Relaxed crystal structures

CaCo2Mn2O8 (Imm2), relaxed in r2SCAN+U:
{"group": "Imm2", "cell": {"a": 5.916, "b": 5.888, "c": 8.252}, "sites": [["Ca", "2a", 0, 0, 0], ["Co", "4c", 0.2476, 0, 0.3776], ["Mn", "4d", 0, 0.2449, 0.6225], ["O", "4c", 0.2121, 0, 0.6122], ["O", "4c", 0.2937, 0, 0.1446], ["O", "4d", 0, 0.2138, 0.3952], ["O", "4d", 0, 0.2937, 0.8544]]}

MgMn2Rh2O8 (Imm2), relaxed in r2SCAN+U:
{"group": "Imm2", "cell": {"a": 6.101, "b": 5.78, "c": 8.294}, "sites": [["Mg", "2a", 0, 0, 0], ["Rh", "4c", 0.2469, 0, 0.3724], ["Mn", "4d", 0, 0.2457, 0.6176], ["O", "4c", 0.2061, 0, 0.6143], ["O", "4c", 0.2843, 0, 0.1237], ["O", "4d", 0, 0.2282, 0.3929], ["O", "4d", 0, 0.2666, 0.8518]]}

MgCo2Tc2O8 (Imm2), relaxed in r2SCAN+U:
{"group": "Imm2", "cell": {"a": 5.82, "b": 5.675, "c": 8.532}, "sites": [["Mg", "2a", 0, 0, 0], ["Co", "4c", 0.253, 0, 0.3649], ["Tc", "4d", 0, 0.2206, 0.6145], ["O", "4c", 0.2605, 0, 0.5902], ["O", "4c", 0.2729, 0, 0.1357], ["O", "4d", 0, 0.2153, 0.3856], ["O", "4d", 0, 0.2698, 0.8527]]}

CaCo2Tc2O8 (Imm2), relaxed in r2SCAN+U:
{"group": "Imm2", "cell": {"a": 6.163, "b": 5.65, "c": 9.351}, "sites": [["Ca", "2a", 0, 0, 0], ["Co", "4c", 0.252, 0, 0.3596], ["Tc", "4d", 0, 0.2177, 0.618], ["O", "4c", 0.244, 0, 0.614], ["O", "4c", 0.2944, 0, 0.131], ["O", "4d", 0, 0.2229, 0.4182], ["O", "4d", 0, 0.2642, 0.8279]]}

MgRh2Ge2O8 (Imm2), relaxed in r2SCAN+U:
{"group": "Imm2", "cell": {"a": 6.08, "b": 5.765, "c": 8.377}, "sites": [["Mg", "2a", 0, 0, 0], ["Rh", "4c", 0.2457, 0, 0.3745], ["Ge", "4d", 0, 0.2444, 0.6209], ["O", "4c", 0.2129, 0, 0.6141], ["O", "4c", 0.2858, 0, 0.1267], ["O", "4d", 0, 0.2294, 0.3982], ["O", "4d", 0, 0.2637, 0.8462]]}
